Relaxed structures: InAs0.375Sb0.625/In0.625Al0.3125Ga0.0625Sb on InAs0.375Sb0.625(001)

Each layer is strained to the substrate's lattice, and an alloy is one quasirandom cell.

Bulk In0.625Al0.3125Ga0.0625Sb, strained in its (001) plane (In0.625Al0.3125Ga0.0625Sb), relaxed in r2SCAN+rVV10:
{"group": "Pm", "cell": {"a": 8.997, "b": 8.997, "c": 12.806, "beta": 90.0}, "sites": [["Al", "1a", 0.2526, 0, 0.8165], ["Al", "1a", 0.7463, 0, 0.3089], ["Al", "1b", 0.7469, 0.5, 0.8157], ["Al", "2c", 0.5036, 0.2464, 0.0587], ["Ga", "1a", 0.7465, 0, 0.8164], ["In", "1a", 0.2543, 0, 0.309], ["In", "1b", 0.2528, 0.5, 0.8161], ["In", "1b", 0.2548, 0.5, 0.3088], ["In", "1b", 0.7461, 0.5, 0.3087], ["In", "2c", 0.5039, 0.2462, 0.5659], ["In", "2c", 0.9958, 0.2462, 0.5667], ["In", "2c", 0.9965, 0.246, 0.0584], ["Sb", "1a", 0.5006, 0, 0.6998], ["Sb", "1a", 0.5109, 0, 0.1797], ["Sb", "1a", 0.9898, 0, 0.1919], ["Sb", "1a", 0.9985, 0, 0.7034], ["Sb", "1b", 0.0004, 0.5, 0.1837], ["Sb", "1b", 0.5008, 0.5, 0.1716], ["Sb", "1b", 0.5107, 0.5, 0.6917], ["Sb", "1b", 0.9892, 0.5, 0.6953], ["Sb", "2c", 0.2508, 0.2499, 0.4396], ["Sb", "2c", 0.2595, 0.2393, 0.9393], ["Sb", "2c", 0.7405, 0.2491, 0.9314], ["Sb", "2c", 0.7488, 0.2394, 0.4314]]}

A superlattice of the two layers (8 Al, 11 As, 1 Ga, 39 In and 37 Sb atoms), relaxed in r2SCAN:
96
Lattice="8.9972 0 0 0 8.9972 0 0 0 38.278" pbc="T T T"
In 4.404 0.006 0.78
In 4.404 4.489 0.833
In 0.103 8.975 0.821
In 0.103 4.52 0.872
Sb 6.734 0.014 2.375
As 2.27 4.501 2.417
Sb 6.735 4.485 2.409
As 2.271 8.995 2.38
In 2.261 2.242 3.906
In 2.321 6.755 3.877
In 6.653 6.756 4.021
In 6.746 2.242 4.074
As 0.038 2.247 5.46
As 4.465 2.247 5.465
Sb 0.023 6.751 5.533
As 4.454 6.75 5.487
In 4.482 0.008 6.946
In 4.482 4.49 6.948
In 0.011 0.128 7.061
In 0.011 4.371 7.062
Sb 2.285 0.043 8.678
Sb 6.709 0.041 8.683
Sb 2.284 4.455 8.691
Sb 6.71 4.458 8.693
In 2.25 6.756 10.282
In 6.749 6.755 10.334
In 2.356 2.241 10.406
In 6.632 2.242 10.448
Sb 0.025 2.233 11.993
As 4.463 2.233 11.999
Sb 0.035 6.768 11.999
Sb 4.467 6.765 11.991
In 4.403 4.394 13.535
In 4.406 0.107 13.6
In 0.116 4.495 13.647
In 0.111 0.009 13.714
Sb 6.72 4.462 15.127
As 2.298 0.044 15.246
Sb 6.717 0.045 15.232
As 2.298 4.461 15.158
In 2.362 6.715 16.62
In 2.267 2.296 16.761
In 6.613 6.709 16.771
In 6.746 2.303 16.898
Sb 0.028 6.651 18.228
As 0.029 2.353 18.303
As 4.48 2.357 18.319
As 4.449 6.641 18.294
Al 4.486 4.503 19.65
In 0.008 0.077 19.718
Al 0.012 4.41 19.717
In 4.489 8.992 19.666
Sb 2.265 4.479 21.182
Sb 6.732 4.552 21.194
Sb 2.263 0.021 21.349
Sb 6.734 8.935 21.358
Al 6.748 6.705 22.84
In 6.726 2.289 22.913
In 2.248 6.702 22.912
In 2.273 2.298 22.96
Sb 4.611 6.733 24.462
Sb 8.884 6.734 24.462
Sb 4.513 2.254 24.633
Sb 8.985 2.254 24.59
In 4.541 4.548 26.226
In 8.955 4.536 26.212
In 4.54 8.94 26.231
In 8.956 8.951 26.218
Sb 2.246 4.6 27.838
Sb 6.751 4.506 27.948
Sb 2.246 8.896 27.879
Sb 6.751 8.981 27.987
In 2.249 2.272 29.442
Al 6.749 2.27 29.444
Al 2.249 6.723 29.441
Ga 6.75 6.72 29.442
Sb 4.514 6.668 30.929
Sb 8.982 6.667 30.924
Sb 4.602 2.33 31.031
Sb 8.895 2.33 31.031
Al 4.546 4.533 32.563
Al 8.951 4.537 32.558
In 4.553 8.964 32.578
In 8.944 8.959 32.57
Sb 2.246 4.519 33.973
Sb 6.753 4.608 34.152
Sb 2.246 8.993 34.15
Sb 6.754 8.895 34.329
In 2.228 2.307 35.716
In 6.766 2.297 35.818
In 2.252 6.705 35.754
Al 6.75 6.705 35.864
Sb 4.451 2.274 37.409
Sb 4.54 6.72 37.396
Sb 8.961 6.721 37.399
Sb 0.047 2.275 37.47
